Relaxed point defects in BaTa2O6 (P-31m)

Each is one defect in a periodic cell, named by the atoms that it adds and removes. Nearby atoms may have rearranged, and its site needn't be the most stable one. Unless it was free, the lattice is the bulk crystal's, which may come from another functional.

F in place of one O atom (Ba8FO47Ta16, charge -1), loosely relaxed in r2SCAN:
72
Lattice="-5.3513 -9.2688 0 -10.7027 0 0 0 0 -11.3571" pbc="T T T"
Ba -13.247 -4.606 -11.289
Ba -8.117 -4.492 -11.334
Ba -10.664 -0.221 -11.303
Ba -5.418 -0.064 -11.287
O -9.21 -2.492 -9.942
F -13.848 -9.154 -9.721
O -11.089 -4.631 -9.712
O -6.468 -1.924 -9.652
O -1.172 -1.9 -9.672
O -6.327 -7.598 -9.591
O -11.678 -7.404 -9.58
O -14.35 -6.502 -9.568
O -8.941 -6.474 -9.638
O -5.953 -4.759 -9.646
O -3.796 -2.904 -9.63
O -3.283 -0.07 -9.605
Ta -10.563 -6.089 -8.592
Ta -5.435 -3.136 -8.564
Ta -7.998 -7.85 -8.516
Ta -5.305 -6.258 -8.536
Ta -10.521 -2.98 -8.481
Ta -2.673 -1.695 -8.475
Ta -8.176 -1.704 -8.437
Ta -13.218 -7.636 -8.314
O -9.953 -1.254 -7.618
O -12.772 -9.267 -7.457
O -9.551 -7.381 -7.384
O -4.94 -4.694 -7.369
O -9.972 -4.572 -7.444
O -12.332 -2.896 -7.393
O -7.11 -2.926 -7.408
O -4.372 -1.976 -7.372
O -14.844 -7.328 -7.267
O -6.833 -6.728 -7.318
O -12.179 -6.382 -7.328
O -2.26 -0.124 -7.321
Ba -10.568 -9.263 -5.735
Ba -5.5 -9.059 -5.68
Ba -7.89 -4.877 -5.703
Ba -2.827 -4.615 -5.711
O -11.355 -4.678 -3.963
O -9.039 -2.913 -3.993
O -3.693 -2.727 -3.966
O -11.713 -1.81 -3.971
O -6.361 -1.79 -3.966
O -8.66 -0.045 -3.965
O -8.515 -9.217 -3.943
O -11.812 -7.507 -3.948
O -6.495 -7.262 -3.94
O -9.154 -6.491 -3.937
O -3.776 -6.491 -3.929
O -5.828 -4.584 -3.945
Ta -10.693 -3.131 -2.911
Ta -8.024 -1.583 -2.907
Ta -13.435 -7.774 -2.832
Ta -8.048 -7.674 -2.757
Ta -10.774 -6.218 -2.843
Ta -5.353 -6.139 -2.756
Ta -5.304 -3.047 -2.83
Ta -2.62 -1.505 -2.831
O -9.609 -1.925 -1.763
O -7.404 -9.223 -1.704
O -9.696 -7.462 -1.693
O -4.366 -7.491 -1.71
O -12.382 -6.517 -1.708
O -7.008 -6.379 -1.668
O -10.2 -4.673 -1.738
O -4.726 -4.597 -1.697
O -12.277 -2.775 -1.73
O -6.928 -2.794 -1.739
O -4.238 -1.789 -1.708
O -7.515 -0.05 -1.726

F in place of one O atom (Ba8FO47Ta16, atomic moments summing to 0.8 μB), loosely relaxed in r2SCAN:
72
Lattice="-5.3513 -9.2688 0 -10.7027 0 0 0 0 -11.3571" pbc="T T T"
Ba -13.27 -4.615 -11.338
Ba -5.401 -0.045 -11.333
O -9.178 -2.543 -9.829
F -13.896 -9.178 -9.698
O -5.949 -4.741 -9.655
O -11.143 -4.606 -9.678
O -1.143 -1.883 -9.654
O -6.341 -7.578 -9.608
O -11.684 -7.396 -9.592
O -14.354 -6.499 -9.584
O -8.96 -6.466 -9.647
O -3.791 -2.888 -9.645
O -6.454 -1.871 -9.609
O -3.276 -0.063 -9.611
Ta -10.566 -6.101 -8.593
Ta -5.405 -3.149 -8.569
Ta -7.997 -7.825 -8.518
Ta -5.315 -6.253 -8.549
Ta -10.599 -3.002 -8.476
Ta -2.698 -1.654 -8.491
Ta -8.102 -1.68 -8.412
Ta -13.232 -7.612 -8.343
O -9.97 -4.562 -7.458
O -9.856 -1.44 -7.48
O -7.4 -0.004 -7.499
O -9.567 -7.382 -7.394
O -4.908 -4.688 -7.388
O -12.337 -2.898 -7.42
O -7.104 -2.941 -7.408
O -4.357 -1.959 -7.384
O -14.871 -7.367 -7.304
O -6.85 -6.69 -7.338
O -12.202 -6.371 -7.345
O -2.227 -0.107 -7.342
Ba -10.569 -9.254 -5.694
Ba -7.902 -4.874 -5.658
Ba -2.821 -4.616 -5.67
Ba -5.489 -9.075 -5.645
O -8.504 -9.222 -3.956
O -11.821 -7.505 -3.953
O -6.503 -7.257 -3.962
O -9.171 -6.506 -3.953
O -11.353 -4.674 -3.957
O -5.817 -4.579 -3.959
O -9.036 -2.917 -3.972
O -3.69 -2.721 -3.969
O -11.706 -1.815 -3.964
O -6.363 -1.79 -3.959
O -8.659 -0.055 -3.96
O -3.781 -6.504 -3.944
Ta -10.69 -3.133 -2.895
Ta -8.021 -1.587 -2.892
Ta -13.44 -7.779 -2.834
Ta -8.051 -7.674 -2.774
Ta -10.781 -6.22 -2.844
Ta -5.356 -6.139 -2.774
Ta -5.3 -3.045 -2.83
Ta -2.616 -1.506 -2.832
O -7.419 -9.218 -1.706
O -9.692 -7.456 -1.699
O -4.37 -7.485 -1.716
O -12.385 -6.525 -1.708
O -7.009 -6.381 -1.684
O -10.21 -4.681 -1.726
O -4.731 -4.603 -1.704
O -12.271 -2.763 -1.717
O -6.917 -2.791 -1.728
O -9.6 -1.937 -1.737
O -4.231 -1.796 -1.706
O -7.523 -0.048 -1.716
Ba -8.114 -4.503 -0.011
Ba -10.685 -0.184 0.001

F in place of one O atom (Ba16FO95Ta32, charge +1), loosely relaxed in r2SCAN:
144
Lattice="10.7027 9.2688 0 -10.7027 9.2688 0 0 9.2688 11.3571" pbc="T T T"
O -0.538 4.619 1.711
O -3.704 6.463 1.696
O 1.623 6.466 1.721
O -1.043 7.431 1.727
O 4.296 7.437 1.709
F -8.666 9.269 1.697
O -3.204 9.268 1.726
O 2.118 9.269 1.721
O 7.477 9.268 1.696
O -1.047 11.109 1.725
O 4.293 11.103 1.707
O 9.649 11.089 1.713
O -9.064 12.027 1.737
O -3.706 12.073 1.695
O 1.621 12.071 1.72
O 6.97 12.064 1.701
O -5.897 13.9 1.684
O -0.538 13.92 1.711
O 4.806 13.907 1.684
O -3.73 15.741 1.702
O 1.641 15.778 1.737
O -1.051 16.719 1.715
O -6.41 7.466 1.764
O -6.413 11.073 1.763
Ta -0.013 3.081 2.831
Ta 0.017 6.17 2.847
Ta 2.683 7.725 2.839
Ta 2.681 10.812 2.839
Ta 8.017 10.81 2.828
Ta -5.293 12.371 2.782
Ta 0.014 12.367 2.847
Ta 5.353 12.354 2.823
Ta 5.412 15.435 2.783
Ta -5.347 15.452 2.823
Ta -0.011 15.456 2.833
Ta -2.684 16.996 2.828
Ta -2.645 7.729 2.855
Ta -2.647 10.809 2.854
Ta -7.986 10.932 2.964
Ta 2.719 16.873 2.962
O -4.289 7.435 3.94
O -4.292 11.1 3.938
O -4.766 13.892 3.925
O 5.938 13.913 3.925
O 3.23 18.537 3.871
O 0.564 4.618 3.959
O -1.608 6.457 3.966
O 1.074 7.415 3.974
O -2.092 9.269 3.975
O 3.233 9.269 3.966
O 1.071 11.121 3.972
O 6.404 11.103 3.95
O -1.61 12.08 3.966
O 3.745 12.077 3.951
O 9.083 12.067 3.95
O -6.973 12.15 3.982
O 0.563 13.918 3.96
O -6.956 15.73 3.951
O -1.618 15.738 3.951
O 3.731 15.656 3.981
O -4.296 16.701 3.951
O 1.056 16.708 3.994
O -2.139 18.537 3.958
O 1.054 20.365 3.993
Ba -5.317 9.268 5.688
Ba 0.045 9.267 5.706
Ba 2.646 13.828 5.718
Ba -2.674 13.918 5.689
Ba 8.028 13.89 5.689
Ba -8.058 13.98 5.717
Ba -5.351 18.537 5.697
Ba -0.058 18.536 5.701
O -1.063 7.437 7.393
O -3.237 9.269 7.371
O 2.131 9.269 7.432
O -1.062 11.099 7.393
O 4.281 11.104 7.411
O 1.611 12.044 7.417
O -3.744 12.068 7.374
O 6.96 12.062 7.394
O -5.913 13.909 7.387
O -0.552 13.889 7.394
O 4.79 13.897 7.389
O -3.744 15.745 7.393
O 1.608 15.728 7.385
O 6.957 15.739 7.374
O -9.094 15.763 7.416
O -6.423 16.702 7.411
O -1.07 16.687 7.388
O 4.287 16.71 7.38
O -3.217 18.537 7.387
O 2.105 18.538 7.371
O -1.069 20.387 7.388
O 4.289 20.365 7.379
O 1.61 21.348 7.385
O -0.551 23.185 7.393
Ta -2.69 10.816 8.495
Ta -0.006 12.348 8.528
Ta -5.363 12.359 8.503
Ta 5.35 12.36 8.521
Ta -5.354 15.446 8.52
Ta -0.005 15.441 8.513
Ta 5.339 15.446 8.505
Ta -2.678 16.991 8.519
Ta 2.665 16.993 8.496
Ta 8.011 16.99 8.496
Ta -2.677 20.083 8.519
Ta 2.667 20.081 8.496
Ta -0.004 21.633 8.513
Ta -0.007 24.726 8.529
Ta 2.679 10.81 8.559
Ta -8.025 16.995 8.559
O -1.624 12.046 9.643
O -4.793 13.897 9.632
O 0.538 13.899 9.649
O 5.909 13.909 9.634
O -1.62 15.736 9.639
O 3.723 15.734 9.621
O 9.077 15.759 9.643
O -4.293 16.7 9.644
O 1.053 16.701 9.628
O 6.4 16.699 9.625
O -2.129 18.537 9.646
O 3.218 18.537 9.622
O 8.545 18.537 9.628
O -4.291 20.374 9.644
O 1.055 20.374 9.628
O 6.401 20.376 9.624
O -1.618 21.336 9.64
O 3.725 21.339 9.621
O 0.537 23.175 9.65
O 1.054 11.104 9.667
O 3.742 12.073 9.662
O -6.963 15.73 9.661
O -9.649 16.701 9.668
O -7.465 18.537 9.684
Ba -2.662 13.883 11.329
Ba 2.655 13.914 11.342
Ba -5.296 18.538 11.349
Ba 0.005 18.538 11.344
Ba 5.343 18.539 11.328
Ba 10.601 18.537 11.309
Ba -2.661 23.189 11.329
Ba 2.656 23.158 11.342

F in place of one O atom (Ba8FO47Ta16, atomic moments summing to 0.8 μB), relaxed in HSE06:
72
Lattice="-5.3513 -9.2688 0 -10.7027 0 0 0 0 -11.3571" pbc="T T T"
Ba -13.28 -4.621 -11.339
Ba -5.389 -0.043 -11.332
O -9.17 -2.572 -9.798
F -13.907 -9.189 -9.689
O -5.934 -4.724 -9.654
O -11.162 -4.616 -9.66
O -6.351 -7.554 -9.614
O -11.696 -7.398 -9.59
O -14.363 -6.501 -9.588
O -8.981 -6.463 -9.643
O -3.776 -2.876 -9.641
O -6.438 -1.872 -9.602
O -1.132 -1.877 -9.64
O -3.266 -0.052 -9.612
Ta -5.316 -6.242 -8.554
Ta -10.58 -6.109 -8.588
Ta -5.386 -3.141 -8.568
Ta -8.001 -7.812 -8.522
Ta -10.606 -3.011 -8.469
Ta -2.688 -1.64 -8.493
Ta -13.244 -7.615 -8.351
Ta -8.089 -1.688 -8.41
O -12.762 -9.266 -7.503
O -9.984 -4.573 -7.454
O -9.838 -1.472 -7.472
O -9.573 -7.391 -7.403
O -6.859 -6.664 -7.358
O -12.218 -6.381 -7.353
O -4.886 -4.684 -7.401
O -12.339 -2.881 -7.416
O -7.088 -2.944 -7.412
O -4.347 -1.948 -7.391
O -2.212 -0.091 -7.358
O -14.883 -7.374 -7.325
Ba -10.578 -9.258 -5.689
Ba -5.477 -9.091 -5.655
Ba -7.909 -4.867 -5.654
Ba -2.808 -4.609 -5.669
O -8.51 -9.231 -3.951
O -6.496 -7.273 -3.959
O -11.339 -4.667 -3.95
O -5.826 -4.587 -3.952
O -9.045 -2.899 -3.963
O -3.703 -2.729 -3.962
O -11.716 -1.818 -3.955
O -6.372 -1.796 -3.95
O -8.649 -0.046 -3.951
O -11.815 -7.491 -3.948
O -9.162 -6.505 -3.948
O -3.776 -6.502 -3.939
Ta -10.692 -3.126 -2.887
Ta -8.024 -1.579 -2.883
Ta -13.431 -7.772 -2.833
Ta -8.048 -7.683 -2.781
Ta -10.77 -6.213 -2.844
Ta -5.354 -6.147 -2.781
Ta -5.312 -3.053 -2.829
Ta -2.627 -1.515 -2.832
O -7.429 -9.228 -1.714
O -9.684 -7.454 -1.708
O -4.36 -7.481 -1.723
O -12.373 -6.52 -1.714
O -7.002 -6.399 -1.695
O -10.205 -4.675 -1.729
O -4.742 -4.609 -1.712
O -12.279 -2.768 -1.721
O -6.926 -2.791 -1.73
O -9.604 -1.929 -1.735
O -4.241 -1.807 -1.711
O -7.519 -0.04 -1.719
Ba -8.102 -4.523 -0.016
Ba -10.704 -0.177 0.001

F in place of one O atom (Ba8FO47Ta16, charge -1), loosely relaxed in HSE06:
72
Lattice="-5.3513 -9.2688 0 -10.7027 0 0 0 0 -11.3571" pbc="T T T"
Ba -13.252 -4.604 -11.283
Ba -8.108 -4.511 -11.338
Ba -10.684 -0.226 -11.298
Ba -5.405 -0.064 -11.28
O -9.196 -2.523 -9.926
F -13.858 -9.162 -9.711
O -11.1 -4.638 -9.695
O -1.161 -1.899 -9.663
O -6.337 -7.576 -9.597
O -11.687 -7.406 -9.574
O -14.364 -6.502 -9.57
O -8.959 -6.472 -9.634
O -5.948 -4.743 -9.638
O -3.783 -2.899 -9.619
O -6.458 -1.926 -9.642
O -3.272 -0.061 -9.606
Ta -10.572 -6.095 -8.586
Ta -5.424 -3.128 -8.555
Ta -8.001 -7.839 -8.521
Ta -5.311 -6.245 -8.539
Ta -10.513 -2.986 -8.478
Ta -2.662 -1.684 -8.477
Ta -8.173 -1.718 -8.435
Ta -13.231 -7.633 -8.322
O -9.938 -1.279 -7.607
O -12.791 -9.258 -7.462
O -9.558 -7.393 -7.394
O -4.924 -4.689 -7.375
O -9.983 -4.583 -7.441
O -12.327 -2.876 -7.392
O -7.096 -2.926 -7.406
O -4.364 -1.958 -7.382
O -14.857 -7.329 -7.285
O -6.843 -6.706 -7.335
O -12.197 -6.382 -7.341
O -2.241 -0.11 -7.341
Ba -5.488 -9.073 -5.7
Ba -7.895 -4.867 -5.704
Ba -2.811 -4.604 -5.712
Ba -5.23 -0.004 -5.738
O -11.34 -4.669 -3.955
O -9.047 -2.893 -3.98
O -3.707 -2.737 -3.959
O -11.723 -1.813 -3.962
O -6.371 -1.797 -3.955
O -8.648 -0.036 -3.954
O -8.524 -9.229 -3.942
O -11.804 -7.492 -3.943
O -6.486 -7.283 -3.944
O -9.145 -6.492 -3.937
O -3.768 -6.489 -3.926
O -5.837 -4.594 -3.941
Ta -10.696 -3.122 -2.901
Ta -8.026 -1.574 -2.895
Ta -13.423 -7.765 -2.829
Ta -8.044 -7.686 -2.77
Ta -10.76 -6.211 -2.844
Ta -5.35 -6.151 -2.766
Ta -5.317 -3.057 -2.828
Ta -2.633 -1.515 -2.831
O -9.614 -1.913 -1.76
O -7.416 -9.235 -1.713
O -9.685 -7.459 -1.705
O -4.354 -7.488 -1.716
O -12.368 -6.51 -1.713
O -7.001 -6.4 -1.684
O -10.194 -4.666 -1.74
O -4.738 -4.608 -1.705
O -12.284 -2.777 -1.732
O -6.937 -2.795 -1.739
O -4.248 -1.803 -1.712
O -7.51 -0.041 -1.726

Te in place of one Ta atom (Ba8O48Ta15Te, charge +1), relaxed in r2SCAN:
72
Lattice="-5.3513 -9.2688 0 -10.7027 0 0 0 0 -11.3571" pbc="T T T"
O -8.551 -9.252 -9.658
O -11.806 -7.399 -9.668
O -9.104 -6.498 -9.652
O -3.752 -2.769 -9.652
O -6.411 -1.886 -9.662
O -8.538 -0.001 -9.657
O -6.324 -7.467 -9.585
O -3.763 -6.381 -9.583
O -5.981 -4.705 -9.579
O -11.261 -4.633 -9.638
O -9.084 -2.794 -9.64
O -1.057 -1.829 -9.632
Ta -13.346 -7.74 -8.519
Ta -8.064 -7.748 -8.519
Ta -10.703 -6.161 -8.522
Te -5.358 -6.188 -8.518
Ta -10.699 -3.088 -8.52
Ta -5.35 -3.059 -8.518
Ta -8.038 -1.551 -8.52
Ta -2.661 -1.557 -8.515
O -4.385 -7.468 -7.457
O -6.948 -6.386 -7.451
O -4.73 -4.708 -7.454
O -12.863 -9.246 -7.375
O -9.611 -7.418 -7.381
O -12.299 -6.5 -7.385
O -10.138 -4.637 -7.406
O -12.318 -2.806 -7.401
O -6.945 -2.763 -7.383
O -4.283 -1.896 -7.368
O -9.638 -1.835 -7.4
O -2.155 -0.006 -7.384
Ba -13.355 -4.628 -5.635
Ba -8.04 -4.61 -5.637
Ba -10.716 -0.029 -5.635
Ba -5.351 -0.007 -5.64
O -11.766 -7.432 -3.969
O -6.41 -7.432 -3.966
O -9.084 -6.469 -3.962
O -3.734 -6.465 -3.961
O -11.244 -4.638 -3.97
O -5.911 -4.635 -3.962
O -9.102 -2.777 -3.975
O -3.744 -2.791 -3.967
O -1.073 -1.853 -3.969
O -6.416 -1.84 -3.965
O -8.586 0.001 -3.963
O -3.23 0.001 -3.964
Ta -13.382 -7.723 -2.842
Ta -8.023 -7.722 -2.84
Ta -10.703 -6.187 -2.842
Ta -5.352 -6.18 -2.84
Ta -10.705 -3.093 -2.841
Ta -5.352 -3.094 -2.839
Ta -8.027 -1.545 -2.841
Ta -2.681 -1.543 -2.838
O -9.643 -7.437 -1.718
O -4.295 -7.438 -1.719
O -12.317 -6.481 -1.714
O -6.966 -6.471 -1.714
O -10.167 -4.64 -1.712
O -4.791 -4.636 -1.717
O -6.966 -2.801 -1.717
O -1.61 -2.786 -1.712
O -9.63 -1.863 -1.705
O -4.289 -1.842 -1.71
O -7.478 -0.003 -1.715
O -2.117 0.001 -1.718
Ba -13.361 -4.617 -0.045
Ba -8.057 -4.631 -0.045
Ba -10.687 -0.028 -0.044
Ba -5.357 -0.002 -0.04

Te in place of one Ta atom (Ba8O48Ta15Te, charge -1), loosely relaxed in r2SCAN:
72
Lattice="-5.3513 -9.2688 0 -10.7027 0 0 0 0 -11.3571" pbc="T T T"
Ba -10.686 -9.259 -11.302
Ba -5.374 -9.034 -11.298
Ba -7.817 -4.726 -11.298
Ba -2.854 -4.749 -11.299
O -6.351 -1.955 -9.76
O -8.493 -9.134 -9.745
O -11.911 -7.413 -9.748
O -9.254 -6.359 -9.672
O -5.634 -4.608 -9.666
O -3.562 -2.666 -9.704
O -8.575 -0.194 -9.691
O -6.545 -7.204 -9.638
O -14.547 -6.683 -9.648
O -11.472 -4.556 -9.601
O -9.049 -3.013 -9.61
O -11.58 -1.682 -9.602
Ta -10.911 -6.187 -8.63
Ta -7.912 -1.724 -8.647
Ta -2.57 -1.34 -8.638
Te -5.337 -6.165 -8.494
Ta -10.704 -3.088 -8.468
Ta -5.113 -3.035 -8.464
Ta -13.45 -7.943 -8.448
Ta -8.169 -7.536 -8.432
O -9.909 -7.525 -7.525
O -4.223 -1.558 -7.529
O -7.288 -0.188 -7.513
O -7.449 -9.077 -7.43
O -15 -7.922 -7.4
O -12.479 -6.567 -7.424
O -4.335 -4.359 -7.402
O -6.799 -2.896 -7.449
O -7.412 -6.228 -7.348
O -10.396 -4.688 -7.342
O -1.537 -2.559 -7.349
O -9.467 -2.037 -7.342
Ba -13.089 -4.554 -5.69
Ba -8.228 -4.407 -5.687
Ba -10.756 -0.277 -5.692
Ba -5.358 0 -5.685
O -13.927 -9.166 -3.958
O -6.326 -7.539 -3.961
O -11.692 -7.353 -3.967
O -3.67 -6.335 -3.96
O -6.04 -4.651 -3.962
O -3.812 -2.838 -3.96
O -6.488 -1.811 -3.965
O -3.224 -0.068 -3.954
O -8.99 -6.486 -3.944
O -11.077 -4.611 -3.915
O -9.186 -2.621 -3.925
O -1.141 -1.968 -3.912
Ta -7.972 -7.792 -2.868
Ta -13.323 -7.632 -2.872
Ta -5.342 -6.18 -2.915
Ta -5.44 -3.096 -2.873
Ta -10.596 -6.164 -2.791
Ta -2.728 -1.617 -2.793
Ta -8.065 -1.452 -2.794
Ta -10.701 -3.072 -2.694
O -12.784 -9.183 -1.729
O -9.576 -7.475 -1.718
O -14.917 -7.333 -1.73
O -6.895 -6.585 -1.717
O -12.239 -6.409 -1.717
O -10.017 -4.617 -1.663
O -4.908 -4.628 -1.73
O -1.677 -2.899 -1.667
O -7.05 -2.773 -1.73
O -4.367 -1.866 -1.718
O -9.694 -1.72 -1.66
O -2.106 -0.081 -1.717

Te in place of one Ta atom (Ba8O48Ta15Te, atomic moments summing to 0.9 μB), relaxed in r2SCAN:
72
Lattice="-5.3513 -9.2688 0 -10.7027 0 0 0 0 -11.3571" pbc="T T T"
O -6.411 -7.505 -9.638
O -11.748 -7.439 -9.645
O -9.092 -6.471 -9.643
O -14.383 -6.442 -9.638
O -11.266 -4.633 -9.641
O -5.964 -4.607 -9.637
O -9.092 -2.798 -9.644
O -3.738 -2.787 -9.647
O -6.416 -1.828 -9.647
O -1.056 -1.829 -9.639
O -8.566 -0.005 -9.649
O -3.256 -0.009 -9.638
Ta -13.353 -7.737 -8.52
Ta -8.051 -7.74 -8.519
Ta -10.701 -6.176 -8.519
Te -5.354 -6.183 -8.519
Ta -10.704 -3.091 -8.519
Ta -5.351 -3.065 -8.517
Ta -8.031 -1.548 -8.519
Ta -2.673 -1.548 -8.518
O -14.994 -7.498 -7.4
O -9.66 -7.45 -7.398
O -12.307 -6.48 -7.39
O -7.025 -6.44 -7.399
O -10.139 -4.635 -7.398
O -4.742 -4.604 -7.4
O -12.322 -2.81 -7.398
O -6.965 -2.787 -7.39
O -9.646 -1.839 -7.394
O -4.292 -1.822 -7.393
O -7.464 -0.01 -7.39
O -2.125 -0.008 -7.393
Ba -13.353 -4.639 -5.671
Ba -8.038 -4.609 -5.671
Ba -10.714 -0.025 -5.672
Ba -5.355 -0.003 -5.673
O -13.94 -9.268 -3.96
O -11.766 -7.431 -3.965
O -6.408 -7.438 -3.963
O -9.082 -6.465 -3.958
O -3.732 -6.461 -3.958
O -11.248 -4.638 -3.966
O -5.917 -4.636 -3.96
O -9.098 -2.782 -3.971
O -3.739 -2.798 -3.966
O -6.412 -1.837 -3.962
O -1.068 -1.847 -3.966
O -3.235 0.001 -3.961
Ta -13.383 -7.723 -2.84
Ta -8.023 -7.723 -2.84
Ta -10.703 -6.187 -2.839
Ta -5.353 -6.181 -2.84
Ta -10.704 -3.093 -2.841
Ta -5.35 -3.096 -2.841
Ta -8.025 -1.545 -2.841
Ta -2.68 -1.543 -2.841
O -9.645 -7.441 -1.72
O -4.299 -7.444 -1.722
O -12.32 -6.476 -1.715
O -6.97 -6.465 -1.718
O -10.161 -4.64 -1.714
O -4.785 -4.637 -1.722
O -6.967 -2.806 -1.721
O -1.612 -2.792 -1.716
O -9.632 -1.859 -1.709
O -4.289 -1.842 -1.715
O -7.474 -0.003 -1.718
O -2.112 -0.001 -1.721
Ba -8.054 -4.63 -0.009
Ba -2.665 -4.613 -0.009
Ba -10.682 -0.027 -0.01
Ba -5.357 -0.005 -0.007

Te in place of one Ta atom (Ba8O48Ta15Te, charge +1), loosely relaxed in HSE06:
72
Lattice="-5.3513 -9.2688 0 -10.7027 0 0 0 0 -11.3571" pbc="T T T"
O -8.553 -9.253 -9.652
O -11.804 -7.399 -9.66
O -6.411 -1.882 -9.655
O -6.326 -7.46 -9.575
O -9.105 -6.502 -9.646
O -3.762 -6.381 -9.574
O -5.983 -4.704 -9.57
O -11.257 -4.634 -9.633
O -9.088 -2.79 -9.636
O -3.758 -2.763 -9.648
O -1.059 -1.832 -9.628
O -8.534 -0.001 -9.649
Ta -8.07 -7.75 -8.519
Ta -13.344 -7.742 -8.519
Ta -10.702 -6.16 -8.521
Te -5.355 -6.184 -8.518
Ta -10.7 -3.09 -8.519
Ta -5.352 -3.055 -8.518
Ta -8.038 -1.554 -8.519
Ta -2.659 -1.558 -8.516
O -4.386 -7.466 -7.467
O -6.946 -6.388 -7.461
O -4.732 -4.706 -7.462
O -12.86 -9.249 -7.384
O -9.614 -7.419 -7.386
O -12.296 -6.508 -7.39
O -10.141 -4.638 -7.409
O -12.317 -2.803 -7.407
O -6.943 -2.762 -7.388
O -4.283 -1.894 -7.377
O -9.634 -1.843 -7.404
O -2.16 -0.005 -7.391
Ba -13.352 -4.625 -5.636
Ba -8.045 -4.607 -5.634
Ba -10.713 -0.034 -5.635
Ba -5.352 -0.008 -5.629
O -13.936 -9.267 -3.956
O -8.579 -9.268 -3.957
O -11.768 -7.426 -3.962
O -6.412 -7.427 -3.961
O -9.083 -6.469 -3.954
O -3.734 -6.465 -3.956
O -11.243 -4.638 -3.962
O -5.909 -4.636 -3.956
O -9.104 -2.773 -3.967
O -3.746 -2.788 -3.96
O -1.073 -1.852 -3.962
O -6.416 -1.841 -3.957
Ta -13.384 -7.724 -2.841
Ta -8.023 -7.723 -2.84
Ta -10.702 -6.187 -2.841
Ta -5.35 -6.18 -2.84
Ta -10.706 -3.093 -2.84
Ta -5.353 -3.095 -2.839
Ta -8.025 -1.544 -2.84
Ta -2.679 -1.542 -2.838
O -9.641 -7.435 -1.725
O -4.295 -7.438 -1.725
O -12.315 -6.484 -1.72
O -6.963 -6.475 -1.719
O -10.168 -4.64 -1.719
O -4.792 -4.637 -1.724
O -6.965 -2.801 -1.725
O -1.61 -2.786 -1.719
O -9.628 -1.866 -1.713
O -4.286 -1.848 -1.718
O -7.479 -0.003 -1.723
O -2.117 0.001 -1.725
Ba -5.359 -0.002 -0.052
Ba -13.357 -4.617 -0.045
Ba -8.06 -4.626 -0.046
Ba -10.686 -0.033 -0.046

Te in place of one Ta atom (Ba8O48Ta15Te, atomic moments summing to 0.8 μB), relaxed in HSE06:
72
Lattice="-5.3513 -9.2688 0 -10.7027 0 0 0 0 -11.3571" pbc="T T T"
O -6.413 -7.498 -9.628
O -11.75 -7.437 -9.64
O -9.092 -6.473 -9.638
O -14.385 -6.441 -9.627
O -11.262 -4.634 -9.633
O -5.96 -4.608 -9.627
O -9.094 -2.792 -9.638
O -3.741 -2.783 -9.642
O -6.415 -1.826 -9.641
O -1.059 -1.832 -9.632
O -8.565 -0.004 -9.642
O -3.258 -0.009 -9.633
Ta -13.352 -7.738 -8.52
Ta -8.054 -7.742 -8.519
Ta -10.7 -6.179 -8.519
Te -5.353 -6.183 -8.519
Ta -10.706 -3.091 -8.519
Ta -5.351 -3.064 -8.518
Ta -8.027 -1.547 -8.519
Ta -2.675 -1.546 -8.518
O -14.994 -7.494 -7.411
O -9.661 -7.451 -7.404
O -12.305 -6.486 -7.395
O -7.02 -6.445 -7.409
O -10.144 -4.636 -7.405
O -4.743 -4.606 -7.411
O -6.963 -2.787 -7.396
O -1.619 -2.806 -7.405
O -9.641 -1.845 -7.4
O -4.291 -1.824 -7.399
O -7.463 -0.01 -7.397
O -2.127 -0.007 -7.399
Ba -13.354 -4.637 -5.676
Ba -8.04 -4.612 -5.676
Ba -10.711 -0.024 -5.677
Ba -5.355 -0.003 -5.675
O -13.937 -9.268 -3.954
O -11.768 -7.426 -3.96
O -6.411 -7.434 -3.956
O -9.083 -6.466 -3.952
O -3.732 -6.461 -3.951
O -11.247 -4.637 -3.959
O -5.916 -4.636 -3.953
O -9.099 -2.779 -3.965
O -3.741 -2.794 -3.96
O -6.413 -1.837 -3.956
O -1.067 -1.846 -3.959
O -3.234 0 -3.955
Ta -13.384 -7.723 -2.84
Ta -8.025 -7.724 -2.84
Ta -10.702 -6.185 -2.839
Ta -5.352 -6.181 -2.84
Ta -10.705 -3.093 -2.841
Ta -5.352 -3.096 -2.841
Ta -8.024 -1.545 -2.841
Ta -2.678 -1.543 -2.841
O -9.645 -7.44 -1.726
O -4.299 -7.444 -1.728
O -12.317 -6.481 -1.721
O -6.968 -6.47 -1.724
O -10.161 -4.639 -1.72
O -4.786 -4.637 -1.728
O -6.966 -2.805 -1.727
O -1.611 -2.791 -1.722
O -9.63 -1.861 -1.715
O -4.286 -1.846 -1.721
O -7.475 -0.003 -1.724
O -2.114 0 -1.727
Ba -13.366 -4.615 -0.005
Ba -8.052 -4.628 -0.004
Ba -10.685 -0.026 -0.004
Ba -5.357 -0.005 -0.006
